Relaxed crystal structures

Fe2Pt5 (C2/c), relaxed in r2SCAN:
{"group": "C2/c", "cell": {"a": 12.353, "b": 4.706, "c": 7.076, "beta": 93.64}, "sites": [["Fe", "8f", 0.078, 0.1802, 0.105], ["Pt", "4e", 0, 0.7011, 0.25], ["Pt", "8f", 0.1298, 0.3196, 0.4565], ["Pt", "8f", 0.2143, 0.1708, 0.8199]]}

Fe15Pt40As (P1), relaxed in r2SCAN:
{"group": "P1", "cell": {"a": 8.5, "b": 13.244, "c": 8.517, "alpha": 104.15, "beta": 67.12, "gamma": 81.65}, "sites": [["As", "1a", 0.3984, 0.4208, 0.5047], ["Fe", "1a", 0.1049, 0.0785, 0.0005], ["Fe", "1a", 0.675, 0.0767, 0.9294], ["Fe", "1a", 0.8315, 0.4204, 0.5649], ["Fe", "1a", 0.8937, 0.4213, 1.0037], ["Fe", "1a", 0.6047, 0.0762, 0.4993], ["Fe", "1a", 0.1725, 0.0774, 0.4306], ["Fe", "1a", 0.3288, 0.4217, 0.066], ["Fe", "1a", 0.3964, 0.9211, 0.4977], ["Fe", "1a", 0.1019, 0.5793, 0.005], ["Fe", "1a", 0.6695, 0.5794, 0.9358], ["Fe", "1a", 0.8276, 0.921, 0.5677], ["Fe", "1a", 0.8964, 0.922, 0.9989], ["Fe", "1a", 0.6074, 0.582, 0.5007], ["Fe", "1a", 0.1704, 0.582, 0.4295], ["Fe", "1a", 0.3271, 0.921, 0.0674], ["Pt", "1a", 0.5248, -0.0002, 0.2235], ["Pt", "1a", 0.476, -0.0007, 0.7743], ["Pt", "1a", 0.1857, 0.3747, 0.3692], ["Pt", "1a", 0.3231, 0.1287, 0.132], ["Pt", "1a", 0.7558, 0.13, 0.2015], ["Pt", "1a", 0.7371, 0.3723, 0.3019], ["Pt", "1a", 0.1076, 0.2891, 0.0744], ["Pt", "1a", 0.3918, 0.2104, 0.4277], ["Pt", "1a", 0.9692, 0.2145, 0.3526], ["Pt", "1a", 0.5379, 0.2804, 0.1355], ["Pt", "1a", 0.0243, -0.0007, 0.7246], ["Pt", "1a", 0.9762, 0, 0.2737], ["Pt", "1a", 0.682, 0.3674, 0.8633], ["Pt", "1a", 0.8221, 0.1284, 0.6337], ["Pt", "1a", 0.2548, 0.1277, 0.7014], ["Pt", "1a", 0.2444, 0.3708, 0.7976], ["Pt", "1a", 0.6171, 0.2814, 0.5709], ["Pt", "1a", 0.8929, 0.2132, 0.9283], ["Pt", "1a", 0.4618, 0.2135, 0.8534], ["Pt", "1a", 0.0372, 0.2842, 0.6437], ["Pt", "1a", 0.527, 0.5018, 0.2145], ["Pt", "1a", 0.4812, 0.5001, 0.779], ["Pt", "1a", 0.1767, 0.8699, 0.3663], ["Pt", "1a", 0.319, 0.6324, 0.1344], ["Pt", "1a", 0.7553, 0.6306, 0.2045], ["Pt", "1a", 0.7454, 0.8709, 0.2971], ["Pt", "1a", 0.1106, 0.7861, 0.0686], ["Pt", "1a", 0.3887, 0.7128, 0.4325], ["Pt", "1a", 0.965, 0.7156, 0.3547], ["Pt", "1a", 0.5321, 0.7856, 0.1482], ["Pt", "1a", 0.0101, 0.5008, 0.7372], ["Pt", "1a", 0.9743, 0.5004, 0.2787], ["Pt", "1a", 0.6768, 0.8698, 0.8669], ["Pt", "1a", 0.823, 0.6313, 0.6356], ["Pt", "1a", 0.2545, 0.6252, 0.7009], ["Pt", "1a", 0.2452, 0.8704, 0.7974], ["Pt", "1a", 0.6101, 0.7871, 0.5696], ["Pt", "1a", 0.8881, 0.7154, 0.9327], ["Pt", "1a", 0.4662, 0.7145, 0.8524], ["Pt", "1a", 0.0331, 0.7858, 0.6478]]}

ReFe15Pt40 (P1), relaxed in r2SCAN:
{"group": "P1", "cell": {"a": 8.512, "b": 13.219, "c": 8.503, "alpha": 104.24, "beta": 67.28, "gamma": 81.38}, "sites": [["Re", "1a", 0.4022, 0.4218, 0.4943], ["Fe", "1a", 0.1025, 0.0785, 0.0009], ["Fe", "1a", 0.6718, 0.0792, 0.9319], ["Fe", "1a", 0.8278, 0.4217, 0.569], ["Fe", "1a", 0.8977, 0.4219, 0.9976], ["Fe", "1a", 0.6035, 0.0781, 0.5016], ["Fe", "1a", 0.1721, 0.0781, 0.4316], ["Fe", "1a", 0.3258, 0.4216, 0.0669], ["Fe", "1a", 0.3961, 0.9218, 0.499], ["Fe", "1a", 0.1011, 0.5793, 0.004], ["Fe", "1a", 0.6742, 0.5794, 0.931], ["Fe", "1a", 0.8268, 0.922, 0.5692], ["Fe", "1a", 0.8965, 0.9214, 0.9982], ["Fe", "1a", 0.6018, 0.5779, 0.5028], ["Fe", "1a", 0.1734, 0.5784, 0.4303], ["Fe", "1a", 0.3265, 0.9216, 0.0682], ["Pt", "1a", 0.523, 0.0006, 0.2267], ["Pt", "1a", 0.4758, -0.0004, 0.7736], ["Pt", "1a", 0.1759, 0.3696, 0.3655], ["Pt", "1a", 0.3223, 0.1289, 0.1319], ["Pt", "1a", 0.755, 0.1278, 0.2013], ["Pt", "1a", 0.7488, 0.3706, 0.2961], ["Pt", "1a", 0.111, 0.2858, 0.067], ["Pt", "1a", 0.3882, 0.2137, 0.4311], ["Pt", "1a", 0.9673, 0.2135, 0.3521], ["Pt", "1a", 0.5312, 0.2881, 0.1501], ["Pt", "1a", 0.0242, -0.0002, 0.7253], ["Pt", "1a", 0.976, -0.0006, 0.2744], ["Pt", "1a", 0.6766, 0.3711, 0.8668], ["Pt", "1a", 0.8227, 0.1304, 0.6324], ["Pt", "1a", 0.2529, 0.1298, 0.7036], ["Pt", "1a", 0.2462, 0.3704, 0.7957], ["Pt", "1a", 0.6097, 0.2864, 0.5685], ["Pt", "1a", 0.887, 0.2138, 0.9309], ["Pt", "1a", 0.4684, 0.2138, 0.8531], ["Pt", "1a", 0.0313, 0.2853, 0.6476], ["Pt", "1a", 0.5267, 0.5008, 0.2236], ["Pt", "1a", 0.4733, 0.5008, 0.7763], ["Pt", "1a", 0.177, 0.8697, 0.3667], ["Pt", "1a", 0.3241, 0.6298, 0.1328], ["Pt", "1a", 0.7537, 0.6303, 0.204], ["Pt", "1a", 0.7464, 0.8704, 0.2974], ["Pt", "1a", 0.1119, 0.7855, 0.0685], ["Pt", "1a", 0.3892, 0.7145, 0.4323], ["Pt", "1a", 0.9674, 0.7143, 0.3529], ["Pt", "1a", 0.5331, 0.7861, 0.1483], ["Pt", "1a", 0.0259, 0.4999, 0.7235], ["Pt", "1a", 0.9768, 0.5001, 0.2732], ["Pt", "1a", 0.6761, 0.8706, 0.8675], ["Pt", "1a", 0.8236, 0.6294, 0.6328], ["Pt", "1a", 0.2521, 0.6305, 0.7044], ["Pt", "1a", 0.2466, 0.8699, 0.7963], ["Pt", "1a", 0.6124, 0.7857, 0.5691], ["Pt", "1a", 0.8883, 0.7142, 0.932], ["Pt", "1a", 0.4678, 0.7147, 0.8541], ["Pt", "1a", 0.0327, 0.7858, 0.6474]]}

Fe15RuPt40 (P1), relaxed in r2SCAN:
{"group": "P1", "cell": {"a": 8.499, "b": 13.202, "c": 8.518, "alpha": 104.23, "beta": 67.3, "gamma": 81.52}, "sites": [["Ru", "1a", 0.3982, 0.4257, 0.4966], ["Fe", "1a", 0.1032, 0.0782, 0.0008], ["Fe", "1a", 0.6728, 0.0786, 0.9316], ["Fe", "1a", 0.8257, 0.4221, 0.5681], ["Fe", "1a", 0.8974, 0.4224, 0.9972], ["Fe", "1a", 0.6037, 0.078, 0.5012], ["Fe", "1a", 0.1739, 0.078, 0.4315], ["Fe", "1a", 0.3264, 0.4223, 0.0692], ["Fe", "1a", 0.3958, 0.9219, 0.4996], ["Fe", "1a", 0.1027, 0.5781, 0.0032], ["Fe", "1a", 0.675, 0.5783, 0.9309], ["Fe", "1a", 0.8256, 0.9227, 0.5698], ["Fe", "1a", 0.8961, 0.9223, 0.9991], ["Fe", "1a", 0.5999, 0.5758, 0.5025], ["Fe", "1a", 0.1763, 0.5768, 0.4328], ["Fe", "1a", 0.3256, 0.9224, 0.0693], ["Pt", "1a", 0.5235, -0.0001, 0.2265], ["Pt", "1a", 0.4757, -0.0006, 0.7739], ["Pt", "1a", 0.1735, 0.3683, 0.3645], ["Pt", "1a", 0.3233, 0.129, 0.1318], ["Pt", "1a", 0.7545, 0.1289, 0.2018], ["Pt", "1a", 0.7513, 0.3689, 0.2928], ["Pt", "1a", 0.1118, 0.2856, 0.0673], ["Pt", "1a", 0.3903, 0.2132, 0.429], ["Pt", "1a", 0.9683, 0.2136, 0.3518], ["Pt", "1a", 0.5311, 0.2865, 0.147], ["Pt", "1a", 0.0247, 0, 0.7248], ["Pt", "1a", 0.9754, -0.0002, 0.2754], ["Pt", "1a", 0.6781, 0.3697, 0.864], ["Pt", "1a", 0.8229, 0.1307, 0.6328], ["Pt", "1a", 0.2538, 0.1301, 0.703], ["Pt", "1a", 0.246, 0.3704, 0.7984], ["Pt", "1a", 0.6114, 0.2855, 0.5683], ["Pt", "1a", 0.8875, 0.2141, 0.931], ["Pt", "1a", 0.4683, 0.2139, 0.8518], ["Pt", "1a", 0.0335, 0.2854, 0.6471], ["Pt", "1a", 0.5321, 0.4996, 0.2178], ["Pt", "1a", 0.4725, 0.5021, 0.7803], ["Pt", "1a", 0.1767, 0.8697, 0.3675], ["Pt", "1a", 0.3229, 0.6304, 0.1354], ["Pt", "1a", 0.7545, 0.6314, 0.2046], ["Pt", "1a", 0.7465, 0.8699, 0.2977], ["Pt", "1a", 0.1118, 0.7861, 0.0697], ["Pt", "1a", 0.3889, 0.7136, 0.4324], ["Pt", "1a", 0.9679, 0.7147, 0.3535], ["Pt", "1a", 0.5322, 0.7856, 0.149], ["Pt", "1a", 0.0252, 0.5003, 0.7248], ["Pt", "1a", 0.9763, 0.5005, 0.2738], ["Pt", "1a", 0.6763, 0.8705, 0.8679], ["Pt", "1a", 0.8234, 0.6291, 0.6323], ["Pt", "1a", 0.2494, 0.6352, 0.712], ["Pt", "1a", 0.2463, 0.8698, 0.797], ["Pt", "1a", 0.6127, 0.7853, 0.569], ["Pt", "1a", 0.887, 0.7148, 0.9323], ["Pt", "1a", 0.4687, 0.7154, 0.8544], ["Pt", "1a", 0.0319, 0.7858, 0.6479]]}

ScFe15Pt40 (P1), relaxed in r2SCAN:
{"group": "P1", "cell": {"a": 8.517, "b": 13.252, "c": 8.518, "alpha": 104.28, "beta": 67.24, "gamma": 81.46}, "sites": [["Sc", "1a", 0.3936, 0.4231, 0.497], ["Fe", "1a", 0.1026, 0.0772, 0.0026], ["Fe", "1a", 0.6743, 0.0769, 0.9319], ["Fe", "1a", 0.824, 0.4225, 0.5684], ["Fe", "1a", 0.8961, 0.4219, 0.9973], ["Fe", "1a", 0.604, 0.0778, 0.5011], ["Fe", "1a", 0.1726, 0.0771, 0.4321], ["Fe", "1a", 0.3285, 0.4229, 0.0722], ["Fe", "1a", 0.3969, 0.9215, 0.4985], ["Fe", "1a", 0.1057, 0.578, -0.0002], ["Fe", "1a", 0.6731, 0.5804, 0.9313], ["Fe", "1a", 0.8265, 0.9219, 0.5681], ["Fe", "1a", 0.8963, 0.9222, 0.9992], ["Fe", "1a", 0.6078, 0.5806, 0.4991], ["Fe", "1a", 0.1688, 0.5821, 0.4306], ["Fe", "1a", 0.3269, 0.9221, 0.0689], ["Pt", "1a", 0.5264, -0.0009, 0.2231], ["Pt", "1a", 0.4761, 0.0004, 0.7744], ["Pt", "1a", 0.1688, 0.3683, 0.3644], ["Pt", "1a", 0.3235, 0.1293, 0.1336], ["Pt", "1a", 0.7522, 0.131, 0.2045], ["Pt", "1a", 0.7522, 0.3686, 0.2928], ["Pt", "1a", 0.1133, 0.2819, 0.0664], ["Pt", "1a", 0.3864, 0.2112, 0.4323], ["Pt", "1a", 0.9672, 0.213, 0.3533], ["Pt", "1a", 0.5339, 0.2848, 0.1448], ["Pt", "1a", 0.0237, 0, 0.7271], ["Pt", "1a", 0.9747, -0.0001, 0.275], ["Pt", "1a", 0.678, 0.3696, 0.8651], ["Pt", "1a", 0.8239, 0.1289, 0.6342], ["Pt", "1a", 0.2531, 0.1288, 0.7027], ["Pt", "1a", 0.2451, 0.3699, 0.8049], ["Pt", "1a", 0.6136, 0.2855, 0.5701], ["Pt", "1a", 0.8891, 0.2142, 0.9306], ["Pt", "1a", 0.4672, 0.2137, 0.8518], ["Pt", "1a", 0.0339, 0.2864, 0.6473], ["Pt", "1a", 0.5301, 0.5017, 0.2178], ["Pt", "1a", 0.4767, 0.5019, 0.7774], ["Pt", "1a", 0.1767, 0.8709, 0.3677], ["Pt", "1a", 0.3215, 0.6318, 0.1345], ["Pt", "1a", 0.7558, 0.6309, 0.2011], ["Pt", "1a", 0.746, 0.8705, 0.2971], ["Pt", "1a", 0.1113, 0.7869, 0.0696], ["Pt", "1a", 0.3891, 0.7135, 0.4313], ["Pt", "1a", 0.9662, 0.7153, 0.3533], ["Pt", "1a", 0.5321, 0.7862, 0.148], ["Pt", "1a", 0.0244, 0.5006, 0.7264], ["Pt", "1a", 0.9768, 0.5003, 0.271], ["Pt", "1a", 0.6773, 0.8702, 0.8657], ["Pt", "1a", 0.8241, 0.6294, 0.6327], ["Pt", "1a", 0.251, 0.635, 0.7065], ["Pt", "1a", 0.2464, 0.8714, 0.7983], ["Pt", "1a", 0.6111, 0.7866, 0.5685], ["Pt", "1a", 0.888, 0.7152, 0.9315], ["Pt", "1a", 0.4678, 0.7154, 0.8527], ["Pt", "1a", 0.0327, 0.7868, 0.6473]]}

ZrFe15Pt40 (P1), relaxed in r2SCAN:
{"group": "P1", "cell": {"a": 8.524, "b": 13.272, "c": 8.524, "alpha": 104.27, "beta": 67.24, "gamma": 81.43}, "sites": [["Zr", "1a", 0.3939, 0.4219, 0.4964], ["Fe", "1a", 0.1024, 0.077, 0.0026], ["Fe", "1a", 0.6733, 0.0768, 0.9324], ["Fe", "1a", 0.8236, 0.4224, 0.5689], ["Fe", "1a", 0.8961, 0.4216, 0.9973], ["Fe", "1a", 0.6045, 0.0777, 0.501], ["Fe", "1a", 0.1715, 0.0773, 0.4326], ["Fe", "1a", 0.329, 0.4229, 0.0722], ["Fe", "1a", 0.3968, 0.9214, 0.4986], ["Fe", "1a", 0.1051, 0.579, 0.0006], ["Fe", "1a", 0.6726, 0.5814, 0.9318], ["Fe", "1a", 0.8266, 0.9217, 0.5683], ["Fe", "1a", 0.8964, 0.9218, 0.9991], ["Fe", "1a", 0.609, 0.5824, 0.4993], ["Fe", "1a", 0.1673, 0.5837, 0.4299], ["Fe", "1a", 0.327, 0.9219, 0.0689], ["Pt", "1a", 0.5268, -0.0018, 0.2228], ["Pt", "1a", 0.476, 0.0003, 0.7742], ["Pt", "1a", 0.1669, 0.3676, 0.3638], ["Pt", "1a", 0.3233, 0.1283, 0.1332], ["Pt", "1a", 0.7527, 0.1301, 0.2035], ["Pt", "1a", 0.7532, 0.369, 0.2925], ["Pt", "1a", 0.1133, 0.2809, 0.0663], ["Pt", "1a", 0.3871, 0.2097, 0.4314], ["Pt", "1a", 0.9666, 0.2123, 0.3539], ["Pt", "1a", 0.535, 0.2847, 0.1431], ["Pt", "1a", 0.024, -0.0004, 0.7275], ["Pt", "1a", 0.9743, -0.0002, 0.2752], ["Pt", "1a", 0.6784, 0.3699, 0.8652], ["Pt", "1a", 0.8243, 0.1281, 0.6347], ["Pt", "1a", 0.253, 0.1285, 0.7026], ["Pt", "1a", 0.2433, 0.371, 0.8075], ["Pt", "1a", 0.6128, 0.2855, 0.5709], ["Pt", "1a", 0.8896, 0.2139, 0.9301], ["Pt", "1a", 0.4672, 0.2132, 0.8516], ["Pt", "1a", 0.034, 0.2861, 0.647], ["Pt", "1a", 0.5299, 0.5022, 0.2181], ["Pt", "1a", 0.4768, 0.5022, 0.7787], ["Pt", "1a", 0.1767, 0.871, 0.3679], ["Pt", "1a", 0.3217, 0.6322, 0.1348], ["Pt", "1a", 0.7562, 0.6309, 0.2008], ["Pt", "1a", 0.7462, 0.8703, 0.2973], ["Pt", "1a", 0.1112, 0.787, 0.07], ["Pt", "1a", 0.3896, 0.7137, 0.4316], ["Pt", "1a", 0.9659, 0.7156, 0.3536], ["Pt", "1a", 0.5321, 0.7863, 0.1482], ["Pt", "1a", 0.0229, 0.501, 0.7268], ["Pt", "1a", 0.9778, 0.5003, 0.27], ["Pt", "1a", 0.6772, 0.8702, 0.8655], ["Pt", "1a", 0.8242, 0.6295, 0.6329], ["Pt", "1a", 0.2509, 0.6352, 0.7067], ["Pt", "1a", 0.2466, 0.8714, 0.7985], ["Pt", "1a", 0.6111, 0.787, 0.569], ["Pt", "1a", 0.888, 0.7155, 0.9317], ["Pt", "1a", 0.4676, 0.7157, 0.8532], ["Pt", "1a", 0.0328, 0.787, 0.6475]]}

Fe15Pt40In (P1), relaxed in r2SCAN:
{"group": "P1", "cell": {"a": 8.519, "b": 13.246, "c": 8.529, "alpha": 104.14, "beta": 67.2, "gamma": 81.46}, "sites": [["In", "1a", 0.3937, 0.4253, 0.4996], ["Fe", "1a", 0.1028, 0.0775, 0.0014], ["Fe", "1a", 0.6747, 0.077, 0.9307], ["Fe", "1a", 0.8265, 0.4219, 0.5682], ["Fe", "1a", 0.8949, 0.422, 0.9992], ["Fe", "1a", 0.6036, 0.0771, 0.5002], ["Fe", "1a", 0.1737, 0.0768, 0.4312], ["Fe", "1a", 0.3293, 0.4229, 0.071], ["Fe", "1a", 0.3967, 0.9216, 0.4986], ["Fe", "1a", 0.1042, 0.5788, 0.0031], ["Fe", "1a", 0.6734, 0.5798, 0.9325], ["Fe", "1a", 0.8264, 0.922, 0.5679], ["Fe", "1a", 0.8964, 0.9224, 0.9991], ["Fe", "1a", 0.6078, 0.5806, 0.4997], ["Fe", "1a", 0.1694, 0.5817, 0.4316], ["Fe", "1a", 0.3266, 0.9222, 0.0686], ["Pt", "1a", 0.5257, -0.0005, 0.2227], ["Pt", "1a", 0.4763, 0, 0.7743], ["Pt", "1a", 0.1705, 0.3678, 0.363], ["Pt", "1a", 0.323, 0.1288, 0.1324], ["Pt", "1a", 0.7536, 0.1303, 0.2031], ["Pt", "1a", 0.7541, 0.3677, 0.2921], ["Pt", "1a", 0.1112, 0.2839, 0.0683], ["Pt", "1a", 0.3878, 0.2097, 0.4298], ["Pt", "1a", 0.9682, 0.2129, 0.3526], ["Pt", "1a", 0.5346, 0.2824, 0.1406], ["Pt", "1a", 0.0235, 0.0001, 0.7252], ["Pt", "1a", 0.9751, -0.0001, 0.275], ["Pt", "1a", 0.679, 0.3689, 0.8648], ["Pt", "1a", 0.8222, 0.1297, 0.6335], ["Pt", "1a", 0.2536, 0.1285, 0.7027], ["Pt", "1a", 0.2429, 0.3699, 0.8067], ["Pt", "1a", 0.6156, 0.2837, 0.5705], ["Pt", "1a", 0.8899, 0.2135, 0.9292], ["Pt", "1a", 0.4651, 0.2136, 0.8521], ["Pt", "1a", 0.0344, 0.2856, 0.6467], ["Pt", "1a", 0.5323, 0.502, 0.2152], ["Pt", "1a", 0.4776, 0.5031, 0.7812], ["Pt", "1a", 0.1768, 0.8707, 0.3672], ["Pt", "1a", 0.3207, 0.6324, 0.136], ["Pt", "1a", 0.7557, 0.632, 0.2031], ["Pt", "1a", 0.7455, 0.8709, 0.2973], ["Pt", "1a", 0.111, 0.7872, 0.0693], ["Pt", "1a", 0.3891, 0.7141, 0.4318], ["Pt", "1a", 0.9664, 0.716, 0.354], ["Pt", "1a", 0.5321, 0.7863, 0.1484], ["Pt", "1a", 0.0208, 0.5008, 0.7299], ["Pt", "1a", 0.9761, 0.5012, 0.2728], ["Pt", "1a", 0.6773, 0.8702, 0.8663], ["Pt", "1a", 0.8241, 0.6298, 0.633], ["Pt", "1a", 0.2498, 0.6375, 0.711], ["Pt", "1a", 0.2459, 0.8715, 0.7979], ["Pt", "1a", 0.611, 0.7867, 0.5688], ["Pt", "1a", 0.8873, 0.7155, 0.9318], ["Pt", "1a", 0.4685, 0.7163, 0.8539], ["Pt", "1a", 0.0323, 0.7869, 0.6472]]}

Fe15Pt40Bi (P1), relaxed in r2SCAN:
{"group": "P1", "cell": {"a": 8.533, "b": 13.277, "c": 8.548, "alpha": 104.04, "beta": 67.17, "gamma": 81.44}, "sites": [["Bi", "1a", 0.394, 0.4252, 0.4989], ["Fe", "1a", 0.1031, 0.0775, 0.0009], ["Fe", "1a", 0.6749, 0.076, 0.9296], ["Fe", "1a", 0.827, 0.4218, 0.5674], ["Fe", "1a", 0.8944, 0.4218, 0.9998], ["Fe", "1a", 0.6043, 0.0764, 0.4991], ["Fe", "1a", 0.1724, 0.0769, 0.4311], ["Fe", "1a", 0.3313, 0.4228, 0.0701], ["Fe", "1a", 0.3966, 0.9214, 0.4983], ["Fe", "1a", 0.1035, 0.5803, 0.0052], ["Fe", "1a", 0.6719, 0.582, 0.9342], ["Fe", "1a", 0.8264, 0.9219, 0.5678], ["Fe", "1a", 0.8965, 0.9223, 0.9991], ["Fe", "1a", 0.6116, 0.5845, 0.4993], ["Fe", "1a", 0.1666, 0.5854, 0.4304], ["Fe", "1a", 0.3266, 0.922, 0.0686], ["Pt", "1a", 0.5265, -0.0015, 0.2208], ["Pt", "1a", 0.4763, -0.0001, 0.7739], ["Pt", "1a", 0.1691, 0.3672, 0.3608], ["Pt", "1a", 0.3234, 0.1276, 0.1307], ["Pt", "1a", 0.7542, 0.1304, 0.2019], ["Pt", "1a", 0.7567, 0.3677, 0.29], ["Pt", "1a", 0.1107, 0.2836, 0.0696], ["Pt", "1a", 0.3901, 0.2061, 0.4268], ["Pt", "1a", 0.9694, 0.2119, 0.3524], ["Pt", "1a", 0.5374, 0.2796, 0.1333], ["Pt", "1a", 0.0237, -0.0002, 0.7255], ["Pt", "1a", 0.9746, 0.0001, 0.2751], ["Pt", "1a", 0.6813, 0.3678, 0.8626], ["Pt", "1a", 0.8226, 0.1281, 0.6339], ["Pt", "1a", 0.2536, 0.1276, 0.702], ["Pt", "1a", 0.2393, 0.3712, 0.8109], ["Pt", "1a", 0.6185, 0.2817, 0.5712], ["Pt", "1a", 0.8919, 0.2133, 0.9272], ["Pt", "1a", 0.4632, 0.2128, 0.851], ["Pt", "1a", 0.0367, 0.285, 0.6445], ["Pt", "1a", 0.5364, 0.5032, 0.2086], ["Pt", "1a", 0.4794, 0.5042, 0.7852], ["Pt", "1a", 0.1766, 0.871, 0.3677], ["Pt", "1a", 0.3188, 0.6339, 0.1373], ["Pt", "1a", 0.7571, 0.6331, 0.2033], ["Pt", "1a", 0.7453, 0.8714, 0.2972], ["Pt", "1a", 0.1107, 0.7883, 0.0703], ["Pt", "1a", 0.3897, 0.7131, 0.4323], ["Pt", "1a", 0.965, 0.7174, 0.3551], ["Pt", "1a", 0.5314, 0.7866, 0.1497], ["Pt", "1a", 0.0133, 0.5017, 0.7354], ["Pt", "1a", 0.9765, 0.5022, 0.2727], ["Pt", "1a", 0.6771, 0.8702, 0.866], ["Pt", "1a", 0.8249, 0.6306, 0.6335], ["Pt", "1a", 0.2475, 0.6404, 0.7158], ["Pt", "1a", 0.2459, 0.8719, 0.7982], ["Pt", "1a", 0.6104, 0.7882, 0.5697], ["Pt", "1a", 0.8867, 0.7169, 0.9327], ["Pt", "1a", 0.4687, 0.7171, 0.8546], ["Pt", "1a", 0.032, 0.7876, 0.6474]]}
